Relaxed structures: C2/c Bi2Se3O10(100) on I-4 Cu2ZnSnS4(001)

1 cell of Bi2Se3O10(100) on 2 of Cu2ZnSnS4(001), with [001] along [110]; the film is strained by +2.9% and −5.0% in the plane and +2.0% along its normal. The learned potential PET-MAD placed the film on the substrate, for up to three pairs of terminations. DFT then relaxed up to 6 Å on each side of the interface, with the rest of the substrate held and the rest of the film rigid, and the same atoms of each slab alone.

The interface (12 Bi, 20 Cu, 60 O, 40 S, 18 Se, 10 Sn and 10 Zn atoms), relaxed in r2SCAN+rVV10:
170
Lattice="5.3958 5.3958 0 -5.3958 5.3958 0 0 0 64" pbc="T T F"
Sn -2.011 4.812 6.629
Cu -0.123 2.827 7.548
S 1.45 4.235 7.747
S 3.944 6.588 7.748
S -4.053 4.078 7.849
S -1.204 6.821 7.83
Zn 2.673 2.724 8.92
Cu 0.039 0.102 9.02
Zn 2.616 7.963 9.004
Cu -0.026 5.345 9.082
S -1.45 4.073 10.435
S 4.023 4.155 10.365
S -3.949 6.685 10.419
S 1.371 6.588 10.454
Sn -0.009 8.102 11.745
Sn 0.007 2.693 11.761
Cu -2.689 5.389 11.803
Cu 2.738 5.356 11.797
S -3.968 4.091 13.195
S 1.427 4.091 13.195
S -1.427 6.701 13.195
S 3.968 6.701 13.195
Zn 0 0 14.495
Cu -2.698 2.698 14.495
Cu 2.698 2.698 14.495
Zn 0 5.396 14.495
S 1.305 1.427 15.795
S -1.305 3.968 15.795
S 1.305 6.823 15.795
S -1.305 9.364 15.795
Cu 0 2.698 17.187
Sn -2.698 5.396 17.187
Sn 2.698 5.396 17.187
Cu 0 8.094 17.187
S -1.27 1.393 18.58
S 1.27 4.003 18.58
S -1.27 6.789 18.58
S 1.27 9.399 18.58
Cu 0 0 19.88
Zn -2.698 2.698 19.88
Zn 2.698 2.698 19.88
Cu 0 5.396 19.88
S -1.393 4.125 21.18
S 4.003 4.125 21.18
S -4.003 6.666 21.18
S 1.393 6.666 21.18
Sn 0 2.698 22.572
Cu -2.698 5.396 22.572
Cu 2.698 5.396 22.572
Sn 0 8.094 22.572
S -3.968 4.091 23.964
S 1.427 4.091 23.964
S -1.427 6.701 23.964
S 3.968 6.701 23.964
Zn 0 0 25.264
Cu -2.698 2.698 25.264
Cu 2.698 2.698 25.264
Zn 0 5.396 25.264
S 1.305 1.427 26.564
S -1.305 3.968 26.564
S 1.305 6.823 26.564
S -1.305 9.364 26.564
Sn -2.706 5.391 27.921
Cu -0.013 8.08 27.922
Cu -0.002 2.693 28.047
Sn 2.701 5.396 27.973
S -1.286 6.76 29.285
S 1.283 9.392 29.267
S -1.305 1.341 29.452
S 1.325 4.031 29.459
Cu 0.041 5.518 30.677
Zn 2.55 8.037 30.698
Zn -2.509 8.17 30.701
Cu -0.025 10.626 30.676
S 1.299 1.382 31.891
S -1.206 3.914 31.893
S 0.718 7.283 31.963
S -0.715 8.88 32.036
Cu -2.701 5.299 32.432
O 3.475 6.207 32.932
Sn -0.225 2.367 33.563
O 1.313 4.721 33.964
Se 2.503 5.801 34.203
O 2.053 7.189 35.035
O 3.539 5.149 35.368
O -1.845 4.254 35.537
Se -1.128 5.766 35.725
Se 0.723 9.323 35.932
O -0.611 8.278 36.187
Bi -1.69 2.277 36.642
Bi 2.689 3.365 36.661
O -5.072 5.318 36.83
O 0.138 5.389 36.818
O -2.286 6.489 36.857
O 1.692 8.606 37.215
O 2.59 6.073 38.237
O 0.978 2.389 38.311
O 3.691 3.725 38.547
O -1.416 3.485 38.619
Bi 0.446 6.665 38.646
Bi -3.846 5.557 38.698
Se -0.036 3.168 39.543
Se 3.378 5.119 39.508
O 4.855 5.916 39.498
O 0.741 4.677 39.59
O -1.543 6.4 39.97
O 0.971 9.035 40.004
O -3.838 6.336 41.133
O 1.592 6.765 41.066
Se -2.293 6.863 41.371
Se 1.69 8.384 41.352
O -2.156 3.504 41.59
O -2.198 8.482 41.657
O -1.571 6.213 42.719
O 0.944 8.848 42.756
Se -0.567 1.211 43.167
O -0.058 3.791 43.206
Se 1.374 4.7 43.218
O 4.064 5.107 43.166
Bi -2.111 4.186 44.029
O 0.812 0.902 44.136
Bi -1.053 8.47 44.075
O 0.949 6.032 44.198
O -1.595 1.996 44.384
O 2.192 3.72 44.467
O -2.137 6.775 45.664
O 1.667 8.508 45.751
O -0.895 4.46 45.935
O -0.741 9.596 45.998
Bi 1.108 2.028 46.062
Bi 2.165 6.31 46.1
Se -1.324 5.791 46.913
O 0.11 6.696 46.927
O -3.997 5.398 46.968
Se 0.637 9.29 46.967
O -0.887 1.66 47.382
O 1.626 4.294 47.416
O 2.213 6.991 48.545
O -3.148 7.421 48.479
Se -1.637 2.123 48.784
Se 2.345 3.643 48.765
O 3.896 4.16 49.002
O -1.543 3.741 49.069
O -0.916 1.472 50.132
O 1.6 4.108 50.168
O -0.704 5.845 50.552
Se 0.055 7.362 50.635
Se -3.366 5.375 50.682
O 0.557 9.972 50.724
Bi -0.39 3.855 51.476
Bi 3.83 4.953 51.453
O 1.402 7.054 51.603
O -3.681 6.739 51.688
O -1.032 8.13 51.809
O -2.55 4.364 51.872
O -1.686 1.955 52.973
O 2.183 4.11 53.232
O -0.244 5.14 53.291
O 5.03 5.182 53.362
Bi -2.658 7.197 53.528
Bi 1.789 8.294 53.55
O 0.615 2.215 54.028
Se -0.727 1.189 54.25
Se 1.024 4.822 54.395
O 1.695 6.342 54.63
O -3.388 5.375 54.705
O -2.123 3.248 55.331
Se -2.388 4.79 55.975
O -1.033 5.695 55.961
O -3.219 4.743 57.344

The strained slab of C2/c Bi2Se3O10(100) alone (12 Bi, 60 O and 18 Se atoms), relaxed in r2SCAN+rVV10:
90
Lattice="5.3958 5.3958 0 -5.3958 5.3958 0 0 0 38.4" pbc="T T F"
O 2.841 5.887 6.901
Se 2.34 5.621 8.387
O 1.095 4.583 8.614
O 2.031 7.069 9.228
O 3.575 5.007 9.395
O -1.776 4.133 9.648
Se -1.1 5.657 9.897
Se 0.719 9.261 10.1
O -0.592 8.197 10.373
Bi -1.761 2.215 10.791
Bi 2.696 3.333 10.779
O -2.361 6.406 10.91
O -5.096 5.245 10.998
O 0.04 5.312 11.122
O 1.716 8.563 11.377
O 2.574 6.025 12.355
O 0.991 2.362 12.48
O -1.699 9.089 12.694
O -1.445 3.385 12.774
Bi -3.846 5.547 12.843
Bi 0.427 6.632 12.852
Se 3.378 5.086 13.637
O 4.848 5.894 13.633
Se -0.053 3.117 13.7
O 0.696 4.642 13.78
O -1.558 6.39 14.138
O 0.956 9.025 14.172
O 1.578 6.755 15.234
O -3.853 6.326 15.301
Se -2.308 6.853 15.539
Se 1.675 8.373 15.52
O -2.171 3.494 15.757
O -2.213 8.472 15.824
O -1.586 6.202 16.887
O 0.929 8.838 16.924
Se -0.582 1.201 17.335
O 4.049 5.097 17.333
O -0.073 3.781 17.373
Se 1.359 4.69 17.386
Bi -2.125 4.176 18.196
Bi -1.068 8.46 18.242
O 0.797 0.892 18.303
O 0.934 6.021 18.365
O -1.61 1.986 18.551
O 2.177 3.709 18.634
O -2.152 6.765 19.832
O 1.652 8.497 19.919
O -0.91 4.449 20.102
Bi 1.093 2.018 20.23
O -0.756 9.586 20.165
Bi 2.15 6.3 20.268
O -4.012 5.388 21.136
Se -1.339 5.781 21.081
O 0.095 6.686 21.095
Se 0.623 9.28 21.134
O -0.902 1.65 21.55
O 1.611 4.284 21.584
O -3.163 7.411 22.646
O 2.198 6.981 22.713
Se 2.331 3.633 22.932
Se -1.652 2.113 22.951
O -1.557 3.731 23.236
O 3.881 4.15 23.169
O -0.931 1.462 24.299
O 1.585 4.098 24.336
O -0.719 5.834 24.72
Se -3.381 5.365 24.85
Se 0.04 7.352 24.803
O 0.542 9.962 24.891
Bi -0.405 3.845 25.644
Bi 3.815 4.943 25.62
O 1.387 7.044 25.771
O -3.696 6.729 25.856
O -2.565 4.354 26.04
O -1.047 8.12 25.976
O -1.701 1.945 27.14
O 2.168 4.1 27.399
O -0.259 5.13 27.458
O 5.015 5.172 27.53
Bi -2.673 7.187 27.696
Bi 1.775 8.284 27.717
O 0.6 2.205 28.196
Se -0.742 1.179 28.417
Se 1.009 4.812 28.562
O 1.68 6.332 28.798
O -3.402 5.365 28.872
O -2.138 3.238 29.498
Se -2.403 4.78 30.142
O -1.048 5.685 30.129
O -3.234 4.732 31.512

The interface (12 Bi, 20 Cu, 60 O, 40 S, 18 Se, 10 Sn and 10 Zn atoms), relaxed in r2SCAN+rVV10:
170
Lattice="5.3958 5.3958 0 -5.3958 5.3958 0 0 0 64.8" pbc="T T F"
Cu 2.668 2.717 6.649
Zn 0.033 10.752 6.821
S -1.291 3.991 7.209
S 1.276 6.786 7.204
S 1.306 1.464 7.604
S -1.312 9.31 7.6
Cu -0.228 2.874 8.821
Sn -2.445 5.202 8.796
Sn 2.458 5.595 8.787
Cu 0.237 7.917 8.818
S -1.304 1.371 10.193
S 1.247 4.002 10.19
S -1.238 6.794 10.196
S 1.303 9.428 10.189
Zn -2.701 2.701 11.499
Zn 2.698 2.699 11.47
Cu 0.001 5.392 11.513
Cu 5.391 5.397 11.482
S -1.393 4.125 12.789
S 4.003 4.125 12.789
S -4.003 6.666 12.789
S 1.393 6.666 12.789
Sn 0 2.698 14.182
Cu -2.698 5.396 14.182
Cu 2.698 5.396 14.182
Sn 0 8.094 14.182
S -3.968 4.091 15.574
S 1.427 4.091 15.574
S -1.427 6.701 15.574
S 3.968 6.701 15.574
Zn 0 0 16.874
Cu -2.698 2.698 16.874
Cu 2.698 2.698 16.874
Zn 0 5.396 16.874
S 1.305 1.427 18.174
S -1.305 3.968 18.174
S 1.305 6.823 18.174
S -1.305 9.364 18.174
Cu 0 2.698 19.566
Sn -2.698 5.396 19.566
Sn 2.698 5.396 19.566
Cu 0 8.094 19.566
S -1.27 1.393 20.958
S 1.27 4.003 20.958
S -1.27 6.789 20.958
S 1.27 9.399 20.958
Cu 0 0 22.258
Zn -2.698 2.698 22.258
Zn 2.698 2.698 22.258
Cu 0 5.396 22.258
S -1.393 4.125 23.558
S 4.003 4.125 23.558
S -4.003 6.666 23.558
S 1.393 6.666 23.558
Sn 0 2.698 24.951
Cu -2.698 5.396 24.951
Cu 2.698 5.396 24.951
Sn 0 8.094 24.951
S -3.968 4.091 26.343
S 1.427 4.091 26.343
S -1.427 6.701 26.343
S 3.968 6.701 26.343
Cu 2.699 2.701 27.628
Zn 0 0.002 27.651
Cu -2.687 2.708 27.66
Zn 0.006 5.399 27.678
S 1.231 1.52 28.912
S -1.246 9.3 28.909
S -1.366 4.029 28.985
S 1.373 6.784 28.97
Sn 2.727 5.254 30.348
Cu -0.047 2.792 30.415
Sn -2.739 5.58 30.351
Cu 0.025 8.015 30.365
S -1.115 1.144 31.739
S 1.242 9.49 31.703
S 1.469 3.834 31.829
S -1.4 6.955 31.816
Cu -0.008 5.353 31.961
Zn -2.389 2.866 32.094
O -1.284 3.917 33.575
Se -1.909 3.746 35.072
O 2.204 8.136 35.135
O -2.182 5.236 35.786
O -0.726 3.146 36.118
O -0.567 7.623 36.315
Se 0.114 9.144 36.534
Se 1.908 1.977 36.718
O 0.588 0.921 36.965
Bi -0.57 5.707 37.457
Bi 3.875 6.751 37.455
O 1.502 3.358 37.618
O 4.295 4.482 37.632
O 1.321 8.815 37.703
O -2.507 6.654 38.009
O -1.627 4.141 39.04
O 2.185 5.826 39.131
O -0.514 1.777 39.329
O -0.237 6.887 39.401
Bi 2.737 3.596 39.5
Bi -3.784 4.708 39.49
Se -0.829 3.164 40.296
O 0.643 3.968 40.281
Se 1.143 6.592 40.344
O 1.902 8.11 40.415
O -3.256 7.083 40.815
O -0.374 9.844 40.781
O 2.726 4.384 41.944
O -2.634 4.814 41.877
Se 4.272 4.912 42.182
Se -2.537 6.432 42.163
O -0.987 6.948 42.4
O -1.029 1.134 42.467
O -0.402 9.656 43.53
O -3.283 6.896 43.567
O -0.163 3.155 43.976
Se 0.602 4.655 43.978
O 1.111 7.235 44.016
Se 2.543 8.144 44.029
Bi -0.942 7.63 44.839
Bi 0.116 1.123 44.885
O 1.98 4.346 44.946
O -3.278 4.08 45.008
O -0.427 5.44 45.194
O 3.36 7.163 45.278
O 4.427 4.823 46.475
O -2.56 6.556 46.562
O 0.274 7.904 46.745
O 0.428 2.248 46.808
Bi -2.062 4.359 46.911
Bi 2.277 5.472 46.873
O -4.117 4.745 47.738
Se -0.155 9.235 47.724
Se 1.806 1.943 47.778
O 2.567 3.446 47.779
O 0.282 5.104 48.193
O 2.795 7.738 48.227
O 3.417 5.469 49.289
O -2.014 5.039 49.356
Se -0.468 5.567 49.594
Se 3.514 7.087 49.575
O -0.331 2.208 49.812
O -0.374 7.185 49.879
O 0.253 4.916 50.942
O 2.769 7.552 50.979
Se -4.172 5.41 51.446
O 0.464 9.289 51.363
O 1.726 2.624 51.534
Se 3.199 3.424 51.493
Bi -0.397 3.002 52.263
Bi 0.779 7.299 52.287
O -2.825 5.102 52.414
O 2.884 4.787 52.499
O 0.136 0.782 52.619
O -1.381 7.808 52.683
O -0.517 5.399 53.783
O -2.044 2.158 54.042
O 0.925 8.584 54.101
O 0.803 3.23 54.173
Bi 3.907 5.246 54.339
Bi -2.437 6.342 54.36
O 1.784 5.659 54.839
Se 0.442 4.633 55.06
Se 2.193 8.266 55.205
O -2.531 4.39 55.441
O 3.177 3.423 55.515
O -0.954 6.692 56.141
Se -1.219 8.234 56.785
O 0.136 9.139 56.772
O -2.05 8.187 58.154
